Relaxed structures from a DFT study of N2O adsorbed on fluorinated rutile TiO2(110), with 5.2 terminal F and 5.2 bridging F per nm²

They can include metastable forms and reference structures, such as a clean host or a free molecule. Learned potentials proposed many of the starting structures, and made any amorphous part.

A slab (F12H12N2O73Ti36), relaxed in r2SCAN+rVV10 with the first 54 atoms held:
135
Lattice="10.9719 0 0 3.3121 10.4601 0 0 0 28" pbc="T T F"
H 0.694 0.504 5
H 3.074 2.247 5
H 5.455 3.991 5
H 7.835 5.734 5
H 10.216 7.477 5
H 12.597 9.221 5
H 6.2 1.511 5.433
O 2.484 1.582 5.391
O 4.865 3.325 5.391
H 8.581 3.255 5.433
H 10.962 4.998 5.433
O 7.245 5.068 5.391
H 2.371 6.741 5.433
O 9.626 6.812 5.391
H 4.751 8.485 5.433
O 12.007 8.555 5.391
H 7.132 10.228 5.433
O 3.415 10.299 5.391
O 6.676 0.872 6.001
O 9.057 2.615 6.001
O 11.438 4.358 6.001
O 2.846 6.102 6.001
O 5.227 7.845 6.001
O 7.608 9.588 6.001
Ti 0 0 7.27
Ti 5.486 0 7.27
O 9.032 0.152 7.27
O 4.321 1.591 7.27
Ti 2.381 1.743 7.27
Ti 7.867 1.743 7.27
O 11.413 1.895 7.27
O 6.701 3.335 7.27
Ti 4.761 3.487 7.27
Ti 10.247 3.487 7.27
O 2.821 3.639 7.27
O 9.082 5.078 7.27
Ti 1.656 5.23 7.27
Ti 7.142 5.23 7.27
O 5.202 5.382 7.27
O 11.463 6.821 7.27
Ti 4.037 6.973 7.27
Ti 9.523 6.973 7.27
O 7.583 7.125 7.27
O 2.871 8.565 7.27
Ti 6.417 8.717 7.27
Ti 11.903 8.717 7.27
O 9.963 8.869 7.27
O 5.252 10.308 7.27
O 6.676 0.872 8.538
O 9.057 2.615 8.538
O 11.438 4.358 8.538
O 2.846 6.102 8.538
O 5.227 7.845 8.538
O 7.608 9.588 8.538
O 2.406 1.734 9.28
O 4.787 3.478 9.279
O 7.167 5.221 9.28
O 9.548 6.964 9.28
O 11.928 8.707 9.28
O 3.337 10.451 9.28
O 8.619 0.723 10.528
Ti 6.679 0.852 10.497
O 4.76 0.998 10.546
O 11 2.466 10.529
Ti 9.059 2.595 10.499
O 7.141 2.742 10.544
O 2.409 4.209 10.528
Ti 11.441 4.339 10.499
O 9.522 4.485 10.544
O 4.79 5.953 10.529
Ti 2.849 6.082 10.497
O 11.902 6.228 10.544
O 7.17 7.696 10.528
Ti 5.23 7.826 10.501
O 3.311 7.972 10.546
O 9.55 9.439 10.529
Ti 7.61 9.568 10.5
O 5.692 9.715 10.543
Ti 1.158 0.826 10.571
Ti 3.538 2.568 10.575
Ti 5.918 4.311 10.571
Ti 8.301 6.055 10.57
Ti 10.683 7.801 10.571
Ti 13.063 9.543 10.575
O 2.393 1.738 11.821
O 4.773 3.484 11.82
O 7.156 5.226 11.822
O 9.535 6.969 11.822
O 11.915 8.713 11.82
O 3.325 10.455 11.82
O 6.697 0.856 12.518
O 9.075 2.599 12.52
O 11.457 4.342 12.52
O 2.864 6.084 12.519
O 5.25 7.833 12.523
O 7.621 9.569 12.523
Ti 5.45 0.055 13.705
Ti 7.831 1.798 13.713
Ti 10.212 3.542 13.711
Ti 12.594 5.285 13.713
Ti 4.003 7.029 13.705
Ti 6.382 8.772 13.731
O 9.029 0.167 13.807
O 4.357 1.556 13.766
O 11.41 1.91 13.807
O 6.736 3.295 13.764
O 2.818 3.654 13.808
O 9.119 5.04 13.762
O 5.201 5.398 13.806
O 11.502 6.785 13.765
O 7.581 7.14 13.817
O 2.906 8.527 13.766
O 9.959 8.883 13.806
O 5.288 10.27 13.774
Ti 10.945 0.044 13.903
Ti 2.354 1.788 13.904
Ti 4.736 3.529 13.903
Ti 7.116 5.273 13.893
Ti 9.498 7.017 13.893
Ti 11.878 8.76 13.903
F 6.686 0.865 15.016
F 9.067 2.611 15.018
F 11.448 4.354 15.018
F 2.859 6.097 15.016
F 5.225 7.84 15.018
F 7.622 9.596 15.018
F 7.2 5.151 15.648
F 9.592 6.903 15.648
F 2.432 1.691 15.654
F 4.813 3.433 15.653
F 11.951 8.661 15.654
F 3.359 10.404 15.654
O 7.189 7.674 17.192
N 7.778 6.867 17.822
N 8.336 6.098 18.423

A slab (F12H12N2O73Ti36), relaxed in r2SCAN+rVV10 with the first 54 atoms held:
135
Lattice="10.9719 0 0 3.3121 10.4601 0 0 0 28" pbc="T T F"
H 0.694 0.504 5
H 3.074 2.247 5
H 5.455 3.991 5
H 7.835 5.734 5
H 10.216 7.477 5
H 12.597 9.221 5
H 6.2 1.511 5.433
O 2.484 1.582 5.391
O 4.865 3.325 5.391
H 8.581 3.255 5.433
H 10.962 4.998 5.433
O 7.245 5.068 5.391
H 2.371 6.741 5.433
O 9.626 6.812 5.391
H 4.751 8.485 5.433
O 12.007 8.555 5.391
H 7.132 10.228 5.433
O 3.415 10.299 5.391
O 6.676 0.872 6.001
O 9.057 2.615 6.001
O 11.438 4.358 6.001
O 2.846 6.102 6.001
O 5.227 7.845 6.001
O 7.608 9.588 6.001
Ti 0 0 7.27
Ti 5.486 0 7.27
O 9.032 0.152 7.27
O 4.321 1.591 7.27
Ti 2.381 1.743 7.27
Ti 7.867 1.743 7.27
O 11.413 1.895 7.27
O 6.701 3.335 7.27
Ti 4.761 3.487 7.27
Ti 10.247 3.487 7.27
O 2.821 3.639 7.27
O 9.082 5.078 7.27
Ti 1.656 5.23 7.27
Ti 7.142 5.23 7.27
O 5.202 5.382 7.27
O 11.463 6.821 7.27
Ti 4.037 6.973 7.27
Ti 9.523 6.973 7.27
O 7.583 7.125 7.27
O 2.871 8.565 7.27
Ti 6.417 8.717 7.27
Ti 11.903 8.717 7.27
O 9.963 8.869 7.27
O 5.252 10.308 7.27
O 6.676 0.872 8.538
O 9.057 2.615 8.538
O 11.438 4.358 8.538
O 2.846 6.102 8.538
O 5.227 7.845 8.538
O 7.608 9.588 8.538
O 2.405 1.735 9.28
O 4.785 3.479 9.28
O 7.165 5.222 9.28
O 9.546 6.965 9.28
O 11.927 8.709 9.28
O 3.336 10.452 9.28
O 8.618 0.724 10.532
Ti 6.677 0.853 10.501
O 4.759 1 10.54
O 11 2.467 10.53
Ti 9.059 2.596 10.498
O 7.14 2.742 10.543
O 2.408 4.21 10.531
Ti 11.439 4.34 10.499
O 9.521 4.486 10.541
O 4.788 5.953 10.53
Ti 2.848 6.084 10.499
O 11.902 6.229 10.542
O 7.17 7.698 10.532
Ti 5.229 7.826 10.498
O 3.31 7.973 10.541
O 9.55 9.441 10.53
Ti 7.61 9.571 10.501
O 5.692 9.716 10.543
Ti 1.157 0.825 10.574
Ti 3.538 2.571 10.567
Ti 5.922 4.315 10.574
Ti 8.301 6.058 10.572
Ti 10.68 7.8 10.574
Ti 13.06 9.543 10.572
O 2.395 1.739 11.822
O 4.774 3.481 11.822
O 7.155 5.224 11.819
O 9.536 6.969 11.821
O 11.916 8.711 11.82
O 3.326 10.455 11.82
O 6.684 0.858 12.523
O 9.074 2.606 12.518
O 11.451 4.348 12.521
O 2.861 6.092 12.521
O 5.239 7.833 12.518
O 7.627 9.584 12.523
Ti 5.449 0.059 13.736
Ti 7.83 1.8 13.703
Ti 10.211 3.544 13.715
Ti 12.59 5.29 13.711
Ti 4.001 7.031 13.715
Ti 6.382 8.775 13.703
O 9.028 0.17 13.799
O 4.355 1.557 13.786
O 11.406 1.914 13.8
O 6.734 3.3 13.771
O 2.816 3.657 13.799
O 9.116 5.043 13.773
O 5.197 5.402 13.8
O 11.496 6.787 13.773
O 7.577 7.142 13.799
O 2.906 8.53 13.773
O 9.958 8.887 13.809
O 5.286 10.274 13.77
Ti 10.945 0.045 13.903
Ti 2.35 1.792 13.893
Ti 4.733 3.536 13.894
Ti 7.116 5.276 13.902
Ti 9.494 7.021 13.904
Ti 11.876 8.765 13.904
F 6.702 0.869 15.017
F 9.066 2.61 15.016
F 11.449 4.354 15.019
F 2.857 6.096 15.019
F 5.239 7.842 15.016
F 7.612 9.57 15.017
F 2.408 1.705 15.65
F 4.801 3.458 15.651
F 7.183 5.183 15.653
F 9.564 6.923 15.655
F 11.951 8.671 15.654
F 3.356 10.416 15.654
N 4.804 0.937 17.396
N 4.195 1.772 17.843
O 3.559 2.644 18.31

A slab (F12H12N2O73Ti36), relaxed in r2SCAN+rVV10 with the first 54 atoms held:
135
Lattice="10.9719 0 0 3.3121 10.4601 0 0 0 28" pbc="T T F"
H 0.694 0.504 5
H 3.074 2.247 5
H 5.455 3.991 5
H 7.835 5.734 5
H 10.216 7.477 5
H 12.597 9.221 5
H 6.2 1.511 5.433
O 2.484 1.582 5.391
O 4.865 3.325 5.391
H 8.581 3.255 5.433
H 10.962 4.998 5.433
O 7.245 5.068 5.391
H 2.371 6.741 5.433
O 9.626 6.812 5.391
H 4.751 8.485 5.433
O 12.007 8.555 5.391
H 7.132 10.228 5.433
O 3.415 10.299 5.391
O 6.676 0.872 6.001
O 9.057 2.615 6.001
O 11.438 4.358 6.001
O 2.846 6.102 6.001
O 5.227 7.845 6.001
O 7.608 9.588 6.001
Ti 0 0 7.27
Ti 5.486 0 7.27
O 9.032 0.152 7.27
O 4.321 1.591 7.27
Ti 2.381 1.743 7.27
Ti 7.867 1.743 7.27
O 11.413 1.895 7.27
O 6.701 3.335 7.27
Ti 4.761 3.487 7.27
Ti 10.247 3.487 7.27
O 2.821 3.639 7.27
O 9.082 5.078 7.27
Ti 1.656 5.23 7.27
Ti 7.142 5.23 7.27
O 5.202 5.382 7.27
O 11.463 6.821 7.27
Ti 4.037 6.973 7.27
Ti 9.523 6.973 7.27
O 7.583 7.125 7.27
O 2.871 8.565 7.27
Ti 6.417 8.717 7.27
Ti 11.903 8.717 7.27
O 9.963 8.869 7.27
O 5.252 10.308 7.27
O 6.676 0.872 8.538
O 9.057 2.615 8.538
O 11.438 4.358 8.538
O 2.846 6.102 8.538
O 5.227 7.845 8.538
O 7.608 9.588 8.538
O 2.405 1.733 9.28
O 4.787 3.477 9.279
O 7.167 5.22 9.28
O 9.548 6.964 9.28
O 11.929 8.707 9.28
O 3.337 10.451 9.28
O 8.619 0.723 10.529
Ti 6.678 0.851 10.497
O 4.76 0.998 10.544
O 11 2.466 10.528
Ti 9.06 2.595 10.499
O 7.141 2.741 10.546
O 2.408 4.209 10.529
Ti 11.439 4.338 10.499
O 9.522 4.485 10.544
O 4.789 5.953 10.528
Ti 2.849 6.08 10.499
O 11.902 6.228 10.545
O 7.17 7.696 10.529
Ti 5.228 7.825 10.498
O 3.311 7.971 10.545
O 9.55 9.439 10.528
Ti 7.611 9.567 10.499
O 5.692 9.715 10.545
Ti 1.159 0.826 10.569
Ti 3.538 2.568 10.578
Ti 5.919 4.311 10.571
Ti 8.299 6.055 10.572
Ti 10.68 7.797 10.575
Ti 13.059 9.54 10.572
O 2.393 1.739 11.822
O 4.772 3.482 11.82
O 7.155 5.226 11.82
O 9.535 6.969 11.822
O 11.915 8.713 11.821
O 3.325 10.456 11.822
O 6.692 0.852 12.519
O 9.079 2.6 12.521
O 11.456 4.34 12.522
O 2.866 6.084 12.52
O 5.246 7.828 12.52
O 7.629 9.572 12.522
Ti 5.45 0.055 13.719
Ti 7.828 1.798 13.702
Ti 10.215 3.544 13.718
Ti 12.594 5.285 13.712
Ti 4.001 7.029 13.712
Ti 6.383 8.771 13.709
O 9.031 0.168 13.81
O 4.358 1.552 13.769
O 11.408 1.909 13.817
O 6.736 3.296 13.762
O 2.817 3.652 13.811
O 9.12 5.04 13.769
O 5.199 5.396 13.808
O 11.5 6.784 13.768
O 7.58 7.14 13.808
O 2.907 8.524 13.764
O 9.961 8.883 13.812
O 5.29 10.27 13.763
Ti 10.946 0.042 13.889
Ti 2.355 1.785 13.91
Ti 4.735 3.53 13.903
Ti 7.115 5.273 13.9
Ti 9.498 7.016 13.905
Ti 11.877 8.76 13.907
F 6.689 0.869 15.016
F 9.055 2.615 15.016
F 11.449 4.36 15.018
F 2.858 6.097 15.019
F 5.238 7.841 15.018
F 7.617 9.582 15.02
F 3.372 10.385 15.645
F 2.443 1.675 15.656
F 4.815 3.429 15.653
F 7.196 5.166 15.651
F 9.573 6.913 15.655
F 11.961 8.658 15.656
O 10.81 2.396 17.32
N 9.878 1.701 17.521
N 8.985 1.041 17.702
